Relaxed structures: I-42d CdSnP2(110) on F-43m CdTe(110)

2 cells of CdSnP2(110) on 3 of CdTe(110), with [1-10] along [1-1-2]; the film is strained by −2.2% and −4.4% in the plane and +2.5% along its normal. The learned potential PET-MAD placed the film on the substrate, for up to three pairs of terminations. DFT then relaxed up to 6 Å on each side of the interface, with the rest of the substrate held and the rest of the film rigid, and the same atoms of each slab alone.

The interface (52 Cd, 44 P, 22 Sn and 30 Te atoms), relaxed in r2SCAN+rVV10:
148
Lattice="4.6152 6.5269 0 -9.2304 6.5269 0 0 0 60.48" pbc="T T F"
Te -4.618 5.041 7.706
Te -0.002 5.041 7.706
Te -4.618 11.568 7.706
Cd -2.311 3.733 8.512
Cd 2.304 3.733 8.512
Cd -2.311 10.26 8.512
Cd -4.616 6.459 10.126
Cd -0.001 6.459 10.126
Cd -4.616 12.986 10.126
Te -6.926 8.105 10.254
Te -2.31 8.105 10.254
Te 2.305 8.106 10.254
Cd -2.308 3.264 12.516
Cd 2.308 3.264 12.516
Te -4.615 4.895 12.516
Te 0 4.895 12.516
Cd -2.308 9.79 12.516
Te -4.615 11.422 12.516
Cd 0 0 14.824
Te -2.308 1.632 14.824
Cd -4.615 6.527 14.824
Cd 0 6.527 14.824
Te -6.923 8.159 14.824
Te -2.308 8.159 14.824
Cd -2.308 3.264 17.131
Cd 2.308 3.264 17.131
Te -4.615 4.895 17.131
Te 0 4.895 17.131
Cd -2.308 9.79 17.131
Te -4.615 11.422 17.131
Cd 0 0 19.439
Te -2.308 1.632 19.439
Cd -4.615 6.527 19.439
Cd 0 6.527 19.439
Te -6.923 8.159 19.439
Te -2.308 8.159 19.439
Cd -2.308 3.264 21.747
Cd 2.308 3.263 21.747
Te -4.615 4.895 21.747
Te 0 4.895 21.747
Cd -2.308 9.79 21.747
Te -4.615 11.422 21.747
Cd 0 0 24.054
Te -2.308 1.632 24.054
Cd -4.615 6.527 24.054
Cd 0 6.527 24.054
Te -6.923 8.159 24.054
Te -2.308 8.159 24.054
Te -0.053 4.806 26.211
Cd -2.457 3.329 26.254
Cd -2.468 9.829 26.322
Te -4.747 4.945 26.361
Te -4.727 11.409 26.424
Cd 2.221 3.163 26.523
Te -2.033 1.613 28.351
Cd 0.415 6.462 28.404
Te -1.924 8.074 28.535
Cd -3.541 5.769 28.717
Cd -4.46 12.523 29.049
Te -7.031 8.324 29.117
Sn -2.37 11.326 30.692
Sn 0.554 5.044 30.757
P -2.367 8.802 30.903
P 0.714 2.572 30.997
P -4.491 5.4 30.956
P 3.031 5.595 31.007
Cd -4.745 7.934 31.125
Cd -1.634 1.621 31.182
P -0.663 5.567 32.94
Cd -0.891 8.079 32.924
Sn -3.049 4.851 32.991
P -3.094 2.366 33.075
P -7.534 5.538 33.077
Cd -7.745 8.047 33.21
Sn -5.287 11.404 33.191
P -5.399 8.934 33.319
Sn -1.996 1.569 35.218
Cd 0.307 4.872 35.193
P -4.094 5.598 35.153
P 2.709 5.628 35.224
P -1.829 8.841 35.223
P 0.352 2.355 35.293
Cd -6.493 4.83 35.274
Sn -4.178 8.066 35.279
P -3.042 2.325 37.341
P -5.35 8.852 37.341
Cd -3.098 4.838 37.375
P -7.632 5.626 37.413
P -0.71 5.626 37.413
Sn -7.704 8.096 37.377
Sn -0.781 8.096 37.377
Cd -5.405 11.365 37.375
Cd -1.946 1.574 39.521
P 0.442 2.363 39.483
Sn -6.549 4.833 39.519
Sn 0.373 4.833 39.519
Cd -4.253 8.101 39.521
P -1.865 8.89 39.483
P -4.195 5.587 39.555
P 2.728 5.587 39.555
P -7.658 5.588 41.627
P -0.735 5.588 41.627
P -3.017 2.363 41.698
Sn -3.089 4.832 41.663
Cd -7.713 8.102 41.661
Cd -0.79 8.102 41.661
P -5.325 8.89 41.698
Sn -5.396 11.359 41.663
Sn -1.934 1.569 43.805
P 0.42 2.324 43.84
Cd -6.561 4.838 43.807
Cd 0.362 4.838 43.807
P -4.173 5.627 43.769
P 2.75 5.627 43.769
Sn -4.242 8.096 43.805
P -1.887 8.851 43.84
P -3.042 2.325 45.912
Cd -3.098 4.838 45.947
Sn -7.704 8.096 45.949
Sn -0.781 8.096 45.949
P -5.35 8.852 45.912
Cd -5.405 11.365 45.947
P -7.632 5.626 45.984
P -0.71 5.626 45.984
Cd -1.92 1.55 48.045
Cd -4.228 8.077 48.045
P 0.47 2.352 48.098
Sn -6.526 4.832 48.065
Sn 0.397 4.832 48.065
P -4.16 5.56 48.131
P 2.762 5.56 48.131
P -1.838 8.879 48.098
P -7.658 5.638 50.137
P -0.735 5.638 50.137
P -3.03 2.283 50.236
P -5.338 8.81 50.236
Sn -3.051 4.767 50.252
Sn -5.359 11.294 50.252
Cd -7.78 8.157 50.406
Cd -0.857 8.157 50.406
Cd -6.279 4.566 51.925
Cd 0.644 4.566 51.925
Sn -1.505 1.379 51.966
Sn -3.812 7.905 51.966
P -3.974 5.493 52.477
P 2.949 5.493 52.477
P 0.573 2.23 52.787
P -1.734 8.757 52.787

The strained slab of I-42d CdSnP2(110) alone (22 Cd, 44 P and 22 Sn atoms), relaxed in r2SCAN+rVV10:
88
Lattice="4.6152 6.5269 0 -9.2304 6.5269 0 0 0 35.84" pbc="T T F"
P 0.579 2.256 6.777
P -1.729 8.783 6.777
P -4.012 5.455 7.09
P 2.911 5.455 7.09
Cd -1.59 1.403 7.647
Sn -6.225 4.491 7.628
Sn 0.698 4.491 7.628
Cd -3.897 7.93 7.647
Cd -7.797 8.187 9.167
Cd -0.874 8.187 9.167
Sn -3.02 4.833 9.315
P -7.594 5.663 9.341
P -0.671 5.663 9.341
Sn -5.328 11.36 9.315
P -3.062 2.352 9.432
P -5.37 8.879 9.432
P -4.135 5.61 11.44
P 2.788 5.61 11.44
Sn -1.931 1.555 11.515
P 0.431 2.319 11.482
Cd -6.529 4.843 11.533
Cd 0.393 4.843 11.533
Sn -4.239 8.082 11.515
P -1.877 8.846 11.482
P -3.046 2.34 13.598
Cd -3.101 4.853 13.633
Sn -7.707 8.111 13.635
Sn -0.784 8.111 13.635
P -5.353 8.867 13.598
Cd -5.409 11.38 13.633
P -7.636 5.641 13.67
P -0.713 5.641 13.67
P 0.439 2.378 15.74
P -1.869 8.905 15.74
Cd -1.949 1.589 15.779
Sn -6.553 4.848 15.776
Sn 0.37 4.848 15.776
P -4.198 5.602 15.812
P 2.725 5.602 15.812
Cd -4.257 8.116 15.779
Sn -3.092 4.847 17.92
P -7.661 5.603 17.884
P -0.738 5.603 17.884
Cd -7.716 8.117 17.919
Cd -0.793 8.117 17.919
Sn -5.4 11.374 17.92
P -3.02 2.378 17.956
P -5.328 8.905 17.956
P -4.176 5.642 20.026
P 2.747 5.642 20.026
Sn -1.937 1.584 20.062
P 0.417 2.339 20.098
Cd -6.564 4.853 20.064
Cd 0.359 4.853 20.064
Sn -4.245 8.111 20.062
P -1.89 8.866 20.098
P -3.046 2.34 22.17
Cd -3.101 4.853 22.204
P -7.636 5.641 22.242
P -0.713 5.641 22.242
Sn -7.707 8.111 22.206
Sn -0.784 8.111 22.206
P -5.353 8.867 22.17
Cd -5.409 11.38 22.204
Cd -1.923 1.565 24.302
Sn -6.529 4.847 24.323
Sn 0.393 4.847 24.323
Cd -4.231 8.092 24.302
P 0.466 2.367 24.355
P -4.164 5.575 24.388
P 2.759 5.575 24.388
P -1.841 8.894 24.355
P -7.661 5.652 26.395
P -0.738 5.653 26.395
P -3.033 2.298 26.493
Sn -3.054 4.782 26.51
P -5.341 8.825 26.493
Sn -5.362 11.309 26.51
Cd -7.783 8.172 26.663
Cd -0.86 8.172 26.663
Sn -1.508 1.393 28.223
Cd -6.282 4.581 28.183
Cd 0.641 4.58 28.183
Sn -3.815 7.92 28.223
P -3.977 5.508 28.734
P 2.946 5.508 28.734
P 0.57 2.245 29.044
P -1.738 8.772 29.044
